Relaxed structures: Fm-3m VN(100) on F-43m CdS(100)

4 cells of VN(100) on 2 of CdS(100), with [01-1] along [001]; the film is strained by +1.1% and +1.1% in the plane and −0.4% along its normal. The learned potential PET-MAD placed the film on the substrate, for up to three pairs of terminations. DFT then relaxed up to 6 Å on each side of the interface, with the rest of the substrate held and the rest of the film rigid, and the same atoms of each slab alone.

The interface (16 Cd, 24 N, 16 S and 24 V atoms), relaxed in r2SCAN+rVV10:
80
Lattice="4.1451 4.1451 0 -4.1451 4.1451 0 0 0 48" pbc="T T F"
Cd 0.002 8.282 7.177
S -1.817 4.143 7.378
S 1.823 4.144 7.381
Cd -2.072 2.071 8.871
Cd -2.072 6.214 8.868
S 0.001 2.061 10.354
S 0 6.23 10.353
Cd 0 0 11.803
Cd 0 4.145 11.803
S -2.072 4.145 13.269
S 2.072 4.145 13.269
Cd -2.072 2.072 14.734
Cd 2.073 2.073 14.734
S 0 2.072 16.2
S 0 6.218 16.2
Cd 0 0 17.665
Cd 0 4.145 17.665
S -2.072 4.145 19.131
S 2.072 4.145 19.131
Cd -2.072 2.072 20.596
Cd 2.072 2.072 20.596
S 0 2.072 22.062
S 0 6.218 22.062
Cd 0 0 23.527
Cd 0 4.145 23.527
S -2.059 4.142 24.984
S 2.056 4.137 24.992
Cd -2.071 2.075 26.459
Cd -2.069 6.202 26.471
S -0.01 1.775 27.927
S 0.001 6.507 27.923
Cd 0.083 4.139 28.284
N 2.043 2.127 30.484
N -4.081 4.128 30.513
N -2.019 2.079 30.636
N 0.002 4.208 30.594
V 0.035 1.9 30.681
V -0.104 6.354 30.685
V -2.044 4.231 30.783
V 2.193 4.174 30.783
V -1.969 6.153 32.544
V -0.061 0.103 32.581
N 0.071 2.149 32.623
N 0.07 6.302 32.631
V -1.948 2.002 32.683
N -2.11 4.115 32.66
N 2.032 4.114 32.651
V -0.081 4.285 32.656
N 2.041 2.148 34.641
N -4.08 4.125 34.648
V -0.092 2.004 34.672
N -2.123 2.152 34.687
N 0.068 4.106 34.669
V -1.962 4.284 34.704
V 2.204 4.263 34.684
V -0.093 6.122 34.677
V 0.014 0.031 36.672
V -2.058 2.104 36.672
N 0.014 2.104 36.672
V 2.087 2.104 36.672
N -2.058 4.176 36.672
V 0.014 4.176 36.672
N 2.087 4.176 36.672
N 0.014 6.249 36.672
N 0.024 0.03 38.699
N -2.049 2.103 38.699
N 2.097 2.103 38.699
N 0.024 4.176 38.699
V 0.023 2.102 38.793
V -2.049 4.175 38.793
V 2.096 4.175 38.793
V 0.023 6.247 38.793
V 0.015 0.032 40.593
V -2.058 2.104 40.593
V 2.087 2.104 40.593
V 0.015 4.177 40.593
N 0.019 2.106 40.828
N -2.053 4.178 40.828
N 2.092 4.178 40.828
N 0.019 6.251 40.828

The strained slab of Fm-3m VN(100) alone (24 N and 24 V atoms), relaxed in r2SCAN+rVV10:
48
Lattice="4.1451 4.1451 0 -4.1451 4.1451 0 0 0 24" pbc="T T F"
N -0.083 0.227 6.779
N 1.882 6.355 6.776
N 1.965 2.307 6.971
N -0.176 4.285 6.973
V -0.261 2.236 7.115
V -2.198 4.201 7.109
V 2.058 4.34 7.114
V -0.136 6.521 7.104
V -2.132 2.354 8.885
V 3.907 4.244 8.882
N -0.089 2.208 9.005
V 2.03 2.348 9.043
N -2.283 4.398 8.987
N 1.868 4.391 9.002
N -0.077 6.347 8.987
V -0.243 4.26 9.057
N -0.089 0.117 10.981
N -2.259 2.311 10.984
N 1.873 2.311 11.044
N -0.08 4.264 11.05
V -2.114 4.428 11.012
V -0.231 6.3 11.03
V -0.271 2.103 11.101
V 2.054 4.444 11.091
V -0.145 0.202 13.035
V -2.217 2.275 13.035
N -0.145 2.275 13.035
V 1.928 2.275 13.035
N -2.217 4.347 13.035
V -0.144 4.347 13.035
N 1.928 4.347 13.035
N -0.145 6.42 13.035
N -0.135 0.202 15.062
N -2.207 2.274 15.062
N 1.938 2.274 15.062
N -0.135 4.347 15.062
V -0.136 2.273 15.156
V -2.208 4.346 15.156
V 1.937 4.346 15.156
V -0.135 6.418 15.156
V -0.144 0.203 16.956
V -2.217 2.275 16.956
V 1.928 2.275 16.956
V -0.144 4.348 16.956
N -0.14 2.277 17.191
N -2.212 4.349 17.191
N 1.933 4.349 17.191
N -0.139 6.422 17.191

The interface (16 Cd, 24 N, 16 S and 24 V atoms), relaxed in r2SCAN+rVV10:
80
Lattice="4.1451 4.1451 0 -4.1451 4.1451 0 0 0 50.4" pbc="T T F"
S 1.972 4.136 7.063
Cd 2.097 2.537 8.822
Cd 2.101 5.748 8.81
S 0.008 2.068 10.224
S 0.016 6.221 10.221
Cd -4.126 4.144 11.698
Cd -0.021 4.146 11.693
S -2.072 4.145 13.151
S 2.072 4.145 13.151
Cd -2.072 2.072 14.617
Cd 2.073 2.073 14.617
S 0 2.072 16.082
S 0 6.218 16.082
Cd 0 0 17.547
Cd 0 4.145 17.547
S -2.072 4.145 19.013
S 2.072 4.145 19.013
Cd -2.072 2.072 20.479
Cd 2.072 2.072 20.479
S 0 2.072 21.944
S 0 6.218 21.944
Cd 0 0 23.41
Cd 0 4.145 23.41
S -2.072 4.145 24.875
S 2.072 4.145 24.875
Cd 2.069 6.217 26.3
Cd 2.086 2.088 26.361
S -0.033 2.039 27.795
S 0.044 6.082 27.818
Cd -3.808 4.007 29.113
Cd -0.125 3.966 29.415
S -2.08 4.976 30.526
N -0.17 0.55 32.723
N -2.29 2.545 32.695
N 1.929 2.651 32.948
V -2.291 4.503 32.903
N -0.188 4.645 32.92
V -0.258 2.589 33.02
V 1.977 4.732 33.003
V -0.205 6.822 33.03
V -0.225 0.42 34.799
V -2.146 2.677 34.792
N -0.106 2.524 34.908
V -0.272 4.559 34.923
N -2.286 4.711 34.906
N 1.862 4.731 34.896
N -0.107 6.671 34.922
V 1.999 2.706 34.955
N -0.222 0.571 36.904
N -2.183 2.55 36.899
V -0.082 2.694 36.93
V 1.821 4.578 36.937
N 1.957 2.537 36.966
V -2.36 4.549 36.997
N -0.221 4.727 36.953
V -0.046 6.859 36.999
V -0.161 0.525 38.949
V -2.233 2.598 38.949
N -0.161 2.598 38.949
V 1.912 2.598 38.949
N -2.233 4.671 38.949
V -0.16 4.671 38.949
N 1.912 4.671 38.949
N -0.161 6.743 38.949
N -0.151 0.525 40.976
N -2.223 2.597 40.976
N 1.922 2.597 40.976
N -0.151 4.67 40.976
V -0.152 2.596 41.07
V -2.224 4.669 41.07
V 1.921 4.669 41.07
V -0.152 6.742 41.07
V -0.16 0.526 42.87
V -2.233 2.598 42.87
V 1.912 2.598 42.87
V -0.16 4.671 42.87
N -0.156 2.6 43.105
N -2.228 4.672 43.105
N 1.917 4.672 43.105
N -0.156 6.745 43.105

The slab of F-43m CdS(100) alone (16 Cd and 16 S atoms), relaxed in r2SCAN+rVV10:
32
Lattice="4.1451 4.1451 0 -4.1451 4.1451 0 0 0 38.4" pbc="T T F"
S 1.972 4.136 7.255
Cd 2.097 2.537 9.014
Cd 2.101 5.748 9.002
S 0.008 2.068 10.416
S 0.016 6.221 10.413
Cd -4.126 4.144 11.89
Cd -0.021 4.146 11.885
S -2.072 4.145 13.343
S 2.072 4.145 13.343
Cd -2.072 2.072 14.809
Cd 2.073 2.073 14.809
S 0 2.072 16.274
S 0 6.218 16.274
Cd 0 0 17.739
Cd 0 4.145 17.739
S -2.072 4.145 19.205
S 2.072 4.145 19.205
Cd -2.072 2.072 20.671
Cd 2.072 2.072 20.671
S 0 2.072 22.136
S 0 6.218 22.136
Cd 0 0 23.602
Cd 0 4.145 23.602
S -2.072 4.145 25.067
S 2.072 4.145 25.067
Cd 2.071 2.095 26.529
Cd 2.076 6.199 26.518
S -0.007 2.052 27.997
S 0.007 6.194 27.994
Cd -3.68 4.096 29.402
Cd -0.469 4.101 29.402
S -2.073 4.309 31.145
